Relaxed structures from a DFT study of adsorbed atomic O on the (111) surface of Cu (Fm-3m); unreconstructed, with the B step (close-packed, with a triangular microfacet), on the vicinal (332) surface with terraces 11.7 Å wide, one O per 7.6 Å of step

They can include metastable forms, forms that only their symmetry keeps from distorting, and reference structures, such as a clean host or a free molecule. Many lattices were held, and may come from another functional.

A slab (81 Cu and 1 O atoms), relaxed in PBEsol with the first 39 atoms held:
82
Lattice="7.5721 0 0 0 11.8387 0 0 0 23.9" pbc="T T F"
Cu 1.262 7.534 5.503
Cu 3.786 7.534 5.503
Cu 6.31 7.534 5.503
Cu 0 9.686 5.884
Cu 2.524 9.686 5.884
Cu 5.048 9.686 5.884
Cu 1.262 0 6.264
Cu 3.786 0 6.264
Cu 6.31 0 6.264
Cu 0 2.152 6.645
Cu 2.524 2.152 6.645
Cu 5.048 2.152 6.645
Cu 1.262 4.305 7.025
Cu 3.786 4.305 7.025
Cu 6.31 4.305 7.025
Cu 0 6.457 7.406
Cu 2.524 6.457 7.406
Cu 5.048 6.457 7.406
Cu 1.262 8.61 7.786
Cu 3.786 8.61 7.786
Cu 6.31 8.61 7.786
Cu 0 10.762 8.167
Cu 2.524 10.762 8.167
Cu 5.048 10.762 8.167
Cu 1.262 1.076 8.547
Cu 3.786 1.076 8.547
Cu 6.31 1.076 8.547
Cu 0 3.229 8.928
Cu 2.524 3.229 8.928
Cu 5.048 3.229 8.928
Cu 1.262 5.381 9.308
Cu 3.786 5.381 9.308
Cu 6.31 5.381 9.308
Cu 0 7.534 9.689
Cu 2.524 7.534 9.689
Cu 5.048 7.534 9.689
Cu 1.262 9.686 10.069
Cu 3.786 9.686 10.069
Cu 6.31 9.686 10.069
Cu 0.003 11.837 10.442
Cu 2.521 11.837 10.442
Cu 5.048 11.829 10.436
Cu 3.785 2.15 10.806
Cu 6.311 2.15 10.806
Cu 1.262 2.154 10.804
Cu 0.001 4.309 11.181
Cu 2.523 4.309 11.181
Cu 5.048 4.307 11.179
Cu 3.787 6.447 11.572
Cu 6.309 6.447 11.572
Cu 1.262 6.458 11.577
Cu 2.528 8.606 11.977
Cu 5.048 8.592 11.951
Cu 7.568 8.606 11.977
Cu 3.776 10.748 12.333
Cu 6.32 10.748 12.333
Cu 1.262 10.752 12.346
Cu 0.013 1.074 12.705
Cu 2.511 1.074 12.705
Cu 5.048 1.076 12.683
Cu 3.788 3.247 13.045
Cu 6.308 3.247 13.045
Cu 1.262 3.25 13.051
Cu 2.528 5.428 13.492
Cu 5.048 5.432 13.491
Cu 7.568 5.428 13.492
Cu 1.262 7.518 13.85
Cu 3.793 7.538 13.856
Cu 6.303 7.538 13.856
Cu 5.048 9.683 14.183
Cu 2.581 9.651 14.308
Cu 7.516 9.651 14.308
Cu 3.814 0.026 14.562
Cu 6.282 0.026 14.562
Cu 1.262 0.057 14.687
Cu 2.527 2.166 14.934
Cu 5.048 2.152 14.943
Cu 7.569 2.166 14.934
Cu 3.788 4.262 15.245
Cu 6.308 4.262 15.245
Cu 1.262 4.274 15.252
O 1.262 10.214 15.521

A slab (81 Cu and 1 O atoms), relaxed in PBEsol with the first 39 atoms held:
82
Lattice="7.5721 0 0 0 11.8387 0 0 0 23.9" pbc="T T F"
Cu 1.262 7.534 5.503
Cu 3.786 7.534 5.503
Cu 6.31 7.534 5.503
Cu 0 9.686 5.884
Cu 2.524 9.686 5.884
Cu 5.048 9.686 5.884
Cu 1.262 0 6.264
Cu 3.786 0 6.264
Cu 6.31 0 6.264
Cu 0 2.152 6.645
Cu 2.524 2.152 6.645
Cu 5.048 2.152 6.645
Cu 1.262 4.305 7.025
Cu 3.786 4.305 7.025
Cu 6.31 4.305 7.025
Cu 0 6.457 7.406
Cu 2.524 6.457 7.406
Cu 5.048 6.457 7.406
Cu 1.262 8.61 7.786
Cu 3.786 8.61 7.786
Cu 6.31 8.61 7.786
Cu 0 10.762 8.167
Cu 2.524 10.762 8.167
Cu 5.048 10.762 8.167
Cu 1.262 1.076 8.547
Cu 3.786 1.076 8.547
Cu 6.31 1.076 8.547
Cu 0 3.229 8.928
Cu 2.524 3.229 8.928
Cu 5.048 3.229 8.928
Cu 1.262 5.381 9.308
Cu 3.786 5.381 9.308
Cu 6.31 5.381 9.308
Cu 0 7.534 9.689
Cu 2.524 7.534 9.689
Cu 5.048 7.534 9.689
Cu 1.262 9.686 10.069
Cu 3.786 9.686 10.069
Cu 6.31 9.686 10.069
Cu 0 11.836 10.44
Cu 2.522 11.836 10.439
Cu 5.05 11.836 10.439
Cu 3.786 2.143 10.817
Cu 1.261 2.15 10.806
Cu 6.311 2.15 10.806
Cu 0 4.306 11.181
Cu 2.524 4.307 11.18
Cu 5.048 4.307 11.18
Cu 1.261 6.444 11.57
Cu 6.311 6.444 11.57
Cu 3.786 6.45 11.572
Cu 0 8.603 11.986
Cu 2.519 8.593 11.956
Cu 5.053 8.593 11.956
Cu 1.256 10.756 12.344
Cu 3.786 10.762 12.32
Cu 6.316 10.756 12.344
Cu 0 1.068 12.709
Cu 2.504 1.07 12.712
Cu 5.068 1.07 12.712
Cu 1.265 3.244 13.05
Cu 6.307 3.244 13.05
Cu 3.786 3.253 13.043
Cu 0 5.424 13.489
Cu 2.525 5.434 13.488
Cu 5.047 5.434 13.488
Cu 1.269 7.528 13.854
Cu 3.786 7.54 13.869
Cu 6.303 7.528 13.854
Cu 2.552 9.681 14.19
Cu 5.02 9.681 14.19
Cu 0 9.605 14.279
Cu 3.786 0.022 14.556
Cu 1.326 0.033 14.677
Cu 6.246 0.033 14.677
Cu 0 2.191 14.929
Cu 2.533 2.169 14.937
Cu 5.039 2.169 14.937
Cu 1.269 4.276 15.249
Cu 3.786 4.276 15.248
Cu 6.303 4.276 15.249
O 0 10.926 15.602

A slab (81 Cu and 1 O atoms), relaxed in PBEsol with the first 39 atoms held:
82
Lattice="7.5721 0 0 0 11.8387 0 0 0 23.9" pbc="T T F"
Cu 1.262 7.534 5.503
Cu 3.786 7.534 5.503
Cu 6.31 7.534 5.503
Cu 0 9.686 5.884
Cu 2.524 9.686 5.884
Cu 5.048 9.686 5.884
Cu 1.262 0 6.264
Cu 3.786 0 6.264
Cu 6.31 0 6.264
Cu 0 2.152 6.645
Cu 2.524 2.152 6.645
Cu 5.048 2.152 6.645
Cu 1.262 4.305 7.025
Cu 3.786 4.305 7.025
Cu 6.31 4.305 7.025
Cu 0 6.457 7.406
Cu 2.524 6.457 7.406
Cu 5.048 6.457 7.406
Cu 1.262 8.61 7.786
Cu 3.786 8.61 7.786
Cu 6.31 8.61 7.786
Cu 0 10.762 8.167
Cu 2.524 10.762 8.167
Cu 5.048 10.762 8.167
Cu 1.262 1.076 8.547
Cu 3.786 1.076 8.547
Cu 6.31 1.076 8.547
Cu 0 3.229 8.928
Cu 2.524 3.229 8.928
Cu 5.048 3.229 8.928
Cu 1.262 5.381 9.308
Cu 3.786 5.381 9.308
Cu 6.31 5.381 9.308
Cu 0 7.534 9.689
Cu 2.524 7.534 9.689
Cu 5.048 7.534 9.689
Cu 1.262 9.686 10.069
Cu 3.786 9.686 10.069
Cu 6.31 9.686 10.069
Cu 0.001 0.002 10.44
Cu 2.523 0.002 10.44
Cu 5.048 0 10.435
Cu 1.262 2.151 10.823
Cu 3.784 2.153 10.809
Cu 6.312 2.153 10.809
Cu 0 4.311 11.188
Cu 2.524 4.311 11.188
Cu 5.048 4.303 11.186
Cu 1.262 6.455 11.57
Cu 3.785 6.45 11.574
Cu 6.311 6.45 11.574
Cu 0.003 8.588 11.962
Cu 2.521 8.588 11.962
Cu 5.048 8.587 11.962
Cu 3.786 10.749 12.32
Cu 6.31 10.749 12.32
Cu 1.262 10.76 12.324
Cu 2.529 1.089 12.728
Cu 5.048 1.07 12.684
Cu 7.567 1.089 12.728
Cu 3.773 3.234 13.062
Cu 6.324 3.234 13.062
Cu 1.262 3.251 13.072
Cu 0.009 5.449 13.491
Cu 2.515 5.449 13.491
Cu 5.048 5.444 13.479
Cu 1.262 7.548 13.895
Cu 3.786 7.554 13.876
Cu 6.31 7.554 13.876
Cu 2.526 9.684 14.216
Cu 5.048 9.689 14.216
Cu 7.57 9.684 14.216
Cu 1.262 11.792 14.568
Cu 3.791 11.814 14.569
Cu 6.306 11.814 14.569
Cu 5.048 2.111 14.911
Cu 2.566 2.085 15.063
Cu 7.53 2.085 15.063
Cu 3.819 4.277 15.222
Cu 6.277 4.277 15.222
Cu 1.262 4.337 15.269
O 1.262 2.753 16.261

A slab (81 Cu and 1 O atoms), relaxed in PBEsol with the first 39 atoms held:
82
Lattice="7.5721 0 0 0 11.8387 0 0 0 23.9" pbc="T T F"
Cu 1.262 7.534 5.503
Cu 3.786 7.534 5.503
Cu 6.31 7.534 5.503
Cu 0 9.686 5.884
Cu 2.524 9.686 5.884
Cu 5.048 9.686 5.884
Cu 1.262 0 6.264
Cu 3.786 0 6.264
Cu 6.31 0 6.264
Cu 0 2.152 6.645
Cu 2.524 2.152 6.645
Cu 5.048 2.152 6.645
Cu 1.262 4.305 7.025
Cu 3.786 4.305 7.025
Cu 6.31 4.305 7.025
Cu 0 6.457 7.406
Cu 2.524 6.457 7.406
Cu 5.048 6.457 7.406
Cu 1.262 8.61 7.786
Cu 3.786 8.61 7.786
Cu 6.31 8.61 7.786
Cu 0 10.762 8.167
Cu 2.524 10.762 8.167
Cu 5.048 10.762 8.167
Cu 1.262 1.076 8.547
Cu 3.786 1.076 8.547
Cu 6.31 1.076 8.547
Cu 0 3.229 8.928
Cu 2.524 3.229 8.928
Cu 5.048 3.229 8.928
Cu 1.262 5.381 9.308
Cu 3.786 5.381 9.308
Cu 6.31 5.381 9.308
Cu 0 7.534 9.689
Cu 2.524 7.534 9.689
Cu 5.048 7.534 9.689
Cu 1.262 9.686 10.069
Cu 3.786 9.686 10.069
Cu 6.31 9.686 10.069
Cu 0.001 0.004 10.431
Cu 2.523 0.004 10.431
Cu 5.048 0.003 10.429
Cu 1.262 2.168 10.813
Cu 3.785 2.161 10.807
Cu 6.311 2.161 10.807
Cu 2.525 4.327 11.205
Cu 5.048 4.315 11.186
Cu 7.571 4.327 11.205
Cu 1.262 6.463 11.593
Cu 3.784 6.458 11.587
Cu 6.312 6.458 11.587
Cu 5.048 8.612 11.947
Cu 0.01 8.604 11.968
Cu 2.514 8.604 11.968
Cu 1.262 10.768 12.321
Cu 3.788 10.768 12.313
Cu 6.308 10.768 12.313
Cu 2.526 1.078 12.692
Cu 5.048 1.086 12.685
Cu 7.57 1.078 12.692
Cu 1.262 3.242 13.07
Cu 3.781 3.248 13.061
Cu 6.315 3.248 13.061
Cu 2.565 5.448 13.528
Cu 5.048 5.441 13.511
Cu 7.531 5.448 13.528
Cu 3.814 7.607 13.852
Cu 6.283 7.607 13.852
Cu 1.262 7.649 13.954
Cu 2.532 9.743 14.211
Cu 5.048 9.728 14.213
Cu 7.564 9.743 14.211
Cu 1.262 0.004 14.586
Cu 3.788 0.003 14.579
Cu 6.308 0.003 14.579
Cu 5.048 2.099 14.946
Cu 0.005 2.109 14.96
Cu 2.519 2.109 14.96
O 1.262 6.027 14.963
Cu 1.262 4.165 15.329
Cu 3.82 4.187 15.274
Cu 6.276 4.187 15.274

A slab (81 Cu and 1 O atoms), relaxed in PBEsol with the first 39 atoms held:
82
Lattice="7.5721 0 0 0 11.8387 0 0 0 23.9" pbc="T T F"
Cu 1.262 7.534 5.503
Cu 3.786 7.534 5.503
Cu 6.31 7.534 5.503
Cu 0 9.686 5.884
Cu 2.524 9.686 5.884
Cu 5.048 9.686 5.884
Cu 1.262 0 6.264
Cu 3.786 0 6.264
Cu 6.31 0 6.264
Cu 0 2.152 6.645
Cu 2.524 2.152 6.645
Cu 5.048 2.152 6.645
Cu 1.262 4.305 7.025
Cu 3.786 4.305 7.025
Cu 6.31 4.305 7.025
Cu 0 6.457 7.406
Cu 2.524 6.457 7.406
Cu 5.048 6.457 7.406
Cu 1.262 8.61 7.786
Cu 3.786 8.61 7.786
Cu 6.31 8.61 7.786
Cu 0 10.762 8.167
Cu 2.524 10.762 8.167
Cu 5.048 10.762 8.167
Cu 1.262 1.076 8.547
Cu 3.786 1.076 8.547
Cu 6.31 1.076 8.547
Cu 0 3.229 8.928
Cu 2.524 3.229 8.928
Cu 5.048 3.229 8.928
Cu 1.262 5.381 9.308
Cu 3.786 5.381 9.308
Cu 6.31 5.381 9.308
Cu 0 7.534 9.689
Cu 2.524 7.534 9.689
Cu 5.048 7.534 9.689
Cu 1.262 9.686 10.069
Cu 3.786 9.686 10.069
Cu 6.31 9.686 10.069
Cu 0 0.007 10.449
Cu 2.522 0 10.434
Cu 5.05 0 10.434
Cu 1.258 2.158 10.82
Cu 3.786 2.154 10.805
Cu 6.314 2.158 10.82
Cu 0 4.312 11.188
Cu 2.522 4.311 11.185
Cu 5.05 4.311 11.185
Cu 1.26 6.45 11.581
Cu 3.786 6.447 11.578
Cu 6.312 6.45 11.581
Cu 0 8.592 11.96
Cu 2.523 8.589 11.959
Cu 5.049 8.589 11.959
Cu 3.786 10.748 12.318
Cu 1.261 10.751 12.319
Cu 6.311 10.751 12.319
Cu 0 1.101 12.746
Cu 2.52 1.073 12.687
Cu 5.052 1.073 12.687
Cu 3.786 3.248 13.045
Cu 1.258 3.26 13.083
Cu 6.314 3.26 13.083
Cu 0 5.439 13.501
Cu 2.516 5.443 13.503
Cu 5.056 5.443 13.503
Cu 1.263 7.556 13.876
Cu 3.786 7.561 13.866
Cu 6.309 7.556 13.876
Cu 0 9.684 14.217
Cu 2.522 9.691 14.215
Cu 5.05 9.691 14.215
Cu 1.264 11.814 14.57
Cu 3.786 11.814 14.573
Cu 6.309 11.814 14.57
Cu 2.547 2.111 14.911
Cu 5.025 2.111 14.911
Cu 0 2.07 15.059
Cu 3.786 4.263 15.213
Cu 1.336 4.307 15.313
Cu 6.236 4.307 15.313
O 0 3.497 16.314

A slab (81 Cu and 1 O atoms), relaxed in PBEsol with the first 39 atoms held:
82
Lattice="7.5721 0 0 0 11.8387 0 0 0 23.9" pbc="T T F"
Cu 1.262 7.534 5.503
Cu 3.786 7.534 5.503
Cu 6.31 7.534 5.503
Cu 0 9.686 5.884
Cu 2.524 9.686 5.884
Cu 5.048 9.686 5.884
Cu 1.262 0 6.264
Cu 3.786 0 6.264
Cu 6.31 0 6.264
Cu 0 2.152 6.645
Cu 2.524 2.152 6.645
Cu 5.048 2.152 6.645
Cu 1.262 4.305 7.025
Cu 3.786 4.305 7.025
Cu 6.31 4.305 7.025
Cu 0 6.457 7.406
Cu 2.524 6.457 7.406
Cu 5.048 6.457 7.406
Cu 1.262 8.61 7.786
Cu 3.786 8.61 7.786
Cu 6.31 8.61 7.786
Cu 0 10.762 8.167
Cu 2.524 10.762 8.167
Cu 5.048 10.762 8.167
Cu 1.262 1.076 8.547
Cu 3.786 1.076 8.547
Cu 6.31 1.076 8.547
Cu 0 3.229 8.928
Cu 2.524 3.229 8.928
Cu 5.048 3.229 8.928
Cu 1.262 5.381 9.308
Cu 3.786 5.381 9.308
Cu 6.31 5.381 9.308
Cu 0 7.534 9.689
Cu 2.524 7.534 9.689
Cu 5.048 7.534 9.689
Cu 1.262 9.686 10.069
Cu 3.786 9.686 10.069
Cu 6.31 9.686 10.069
Cu 0 0.002 10.433
Cu 2.521 0.001 10.434
Cu 5.051 0.001 10.434
Cu 1.259 2.163 10.814
Cu 3.786 2.154 10.809
Cu 6.313 2.163 10.814
Cu 0 4.327 11.212
Cu 2.522 4.313 11.184
Cu 5.05 4.313 11.184
Cu 1.258 6.457 11.589
Cu 3.786 6.457 11.574
Cu 6.314 6.457 11.589
Cu 0 8.603 11.962
Cu 2.521 8.601 11.956
Cu 5.051 8.601 11.956
Cu 1.264 10.763 12.325
Cu 3.786 10.757 12.319
Cu 6.309 10.763 12.325
Cu 0 1.082 12.696
Cu 2.525 1.076 12.694
Cu 5.047 1.076 12.694
Cu 3.786 3.243 13.051
Cu 1.267 3.258 13.076
Cu 6.305 3.258 13.076
Cu 2.544 5.44 13.483
Cu 5.028 5.44 13.483
Cu 0 5.481 13.531
Cu 1.275 7.601 13.865
Cu 3.786 7.577 13.861
Cu 6.297 7.601 13.865
Cu 0 9.721 14.22
Cu 2.525 9.714 14.219
Cu 5.048 9.714 14.219
Cu 1.262 0 14.588
Cu 6.31 0 14.588
Cu 3.786 11.831 14.582
Cu 0 2.118 14.939
Cu 2.521 2.117 14.945
Cu 5.051 2.117 14.945
Cu 3.786 4.204 15.24
Cu 1.343 4.225 15.337
Cu 6.229 4.225 15.337
O 0 5.495 15.504

A slab (81 Cu and 1 O atoms), relaxed in PBEsol with the first 39 atoms held:
82
Lattice="7.5721 0 0 0 11.8387 0 0 0 23.9" pbc="T T F"
Cu 1.262 7.534 5.503
Cu 3.786 7.534 5.503
Cu 6.31 7.534 5.503
Cu 0 9.686 5.884
Cu 2.524 9.686 5.884
Cu 5.048 9.686 5.884
Cu 1.262 0 6.264
Cu 3.786 0 6.264
Cu 6.31 0 6.264
Cu 0 2.152 6.645
Cu 2.524 2.152 6.645
Cu 5.048 2.152 6.645
Cu 1.262 4.305 7.025
Cu 3.786 4.305 7.025
Cu 6.31 4.305 7.025
Cu 0 6.457 7.406
Cu 2.524 6.457 7.406
Cu 5.048 6.457 7.406
Cu 1.262 8.61 7.786
Cu 3.786 8.61 7.786
Cu 6.31 8.61 7.786
Cu 0 10.762 8.167
Cu 2.524 10.762 8.167
Cu 5.048 10.762 8.167
Cu 1.262 1.076 8.547
Cu 3.786 1.076 8.547
Cu 6.31 1.076 8.547
Cu 0 3.229 8.928
Cu 2.524 3.229 8.928
Cu 5.048 3.229 8.928
Cu 1.262 5.381 9.308
Cu 3.786 5.381 9.308
Cu 6.31 5.381 9.308
Cu 0 7.534 9.689
Cu 2.524 7.534 9.689
Cu 5.048 7.534 9.689
Cu 1.262 9.686 10.069
Cu 3.786 9.686 10.069
Cu 6.31 9.686 10.069
Cu 2.525 0.001 10.436
Cu 5.048 0.004 10.439
Cu 7.571 0.001 10.436
Cu 1.262 2.151 10.796
Cu 3.786 2.163 10.818
Cu 6.31 2.163 10.818
Cu 2.526 4.311 11.182
Cu 5.048 4.311 11.195
Cu 7.57 4.311 11.182
Cu 3.789 6.445 11.59
Cu 6.307 6.445 11.59
Cu 1.262 6.454 11.577
Cu 2.526 8.595 11.961
Cu 5.048 8.596 11.957
Cu 7.57 8.595 11.961
Cu 1.262 10.754 12.321
Cu 3.79 10.758 12.325
Cu 6.307 10.758 12.325
Cu 2.525 1.079 12.691
Cu 5.048 1.092 12.701
Cu 7.571 1.079 12.691
Cu 1.262 3.249 13.041
Cu 3.782 3.27 13.087
Cu 6.314 3.27 13.087
Cu 0.005 5.434 13.491
Cu 2.519 5.434 13.491
Cu 5.048 5.43 13.545
Cu 1.262 7.57 13.866
Cu 3.788 7.559 13.869
Cu 6.309 7.559 13.869
Cu 2.528 9.701 14.217
Cu 5.048 9.7 14.217
Cu 7.568 9.701 14.217
Cu 3.791 0.001 14.581
Cu 6.305 0.001 14.581
Cu 1.262 11.823 14.574
Cu 2.528 2.111 14.92
Cu 7.569 2.111 14.92
Cu 5.048 2.158 14.95
Cu 1.262 4.204 15.267
Cu 3.757 4.278 15.326
Cu 6.339 4.278 15.326
O 1.262 4.867 16.82

A slab (81 Cu and 1 O atoms), relaxed in PBEsol with the first 39 atoms held:
82
Lattice="7.5721 0 0 0 11.8387 0 0 0 23.9" pbc="T T F"
Cu 1.262 7.534 5.503
Cu 3.786 7.534 5.503
Cu 6.31 7.534 5.503
Cu 0 9.686 5.884
Cu 2.524 9.686 5.884
Cu 5.048 9.686 5.884
Cu 1.262 0 6.264
Cu 3.786 0 6.264
Cu 6.31 0 6.264
Cu 0 2.152 6.645
Cu 2.524 2.152 6.645
Cu 5.048 2.152 6.645
Cu 1.262 4.305 7.025
Cu 3.786 4.305 7.025
Cu 6.31 4.305 7.025
Cu 0 6.457 7.406
Cu 2.524 6.457 7.406
Cu 5.048 6.457 7.406
Cu 1.262 8.61 7.786
Cu 3.786 8.61 7.786
Cu 6.31 8.61 7.786
Cu 0 10.762 8.167
Cu 2.524 10.762 8.167
Cu 5.048 10.762 8.167
Cu 1.262 1.076 8.547
Cu 3.786 1.076 8.547
Cu 6.31 1.076 8.547
Cu 0 3.229 8.928
Cu 2.524 3.229 8.928
Cu 5.048 3.229 8.928
Cu 1.262 5.381 9.308
Cu 3.786 5.381 9.308
Cu 6.31 5.381 9.308
Cu 0 7.534 9.689
Cu 2.524 7.534 9.689
Cu 5.048 7.534 9.689
Cu 1.262 9.686 10.069
Cu 3.786 9.686 10.069
Cu 6.31 9.686 10.069
Cu 0.001 11.837 10.431
Cu 2.523 11.837 10.431
Cu 5.048 11.83 10.442
Cu 1.262 2.157 10.802
Cu 3.787 2.156 10.801
Cu 6.309 2.156 10.801
Cu 0 4.314 11.176
Cu 2.524 4.314 11.176
Cu 5.048 4.321 11.18
Cu 1.262 6.472 11.611
Cu 3.783 6.462 11.576
Cu 6.313 6.462 11.576
Cu 0.007 8.606 11.979
Cu 2.517 8.606 11.979
Cu 5.048 8.612 11.958
Cu 1.262 10.758 12.336
Cu 3.767 10.759 12.34
Cu 6.329 10.759 12.34
Cu 2.527 1.086 12.683
Cu 5.048 1.093 12.676
Cu 7.569 1.086 12.683
Cu 1.262 3.248 13.047
Cu 3.788 3.254 13.045
Cu 6.308 3.254 13.045
Cu 2.53 5.428 13.48
Cu 5.048 5.438 13.493
Cu 7.566 5.428 13.48
Cu 3.814 7.557 13.85
Cu 6.283 7.557 13.85
Cu 1.262 7.479 13.965
Cu 5.048 9.738 14.198
Cu 2.592 9.748 14.303
Cu 7.504 9.748 14.303
Cu 3.797 0.048 14.569
Cu 6.299 0.048 14.569
Cu 1.262 0.07 14.561
Cu 2.528 2.165 14.943
Cu 5.048 2.162 14.94
Cu 7.568 2.165 14.943
Cu 1.262 4.274 15.241
Cu 3.786 4.27 15.243
Cu 6.31 4.27 15.243
O 1.262 8.842 15.255
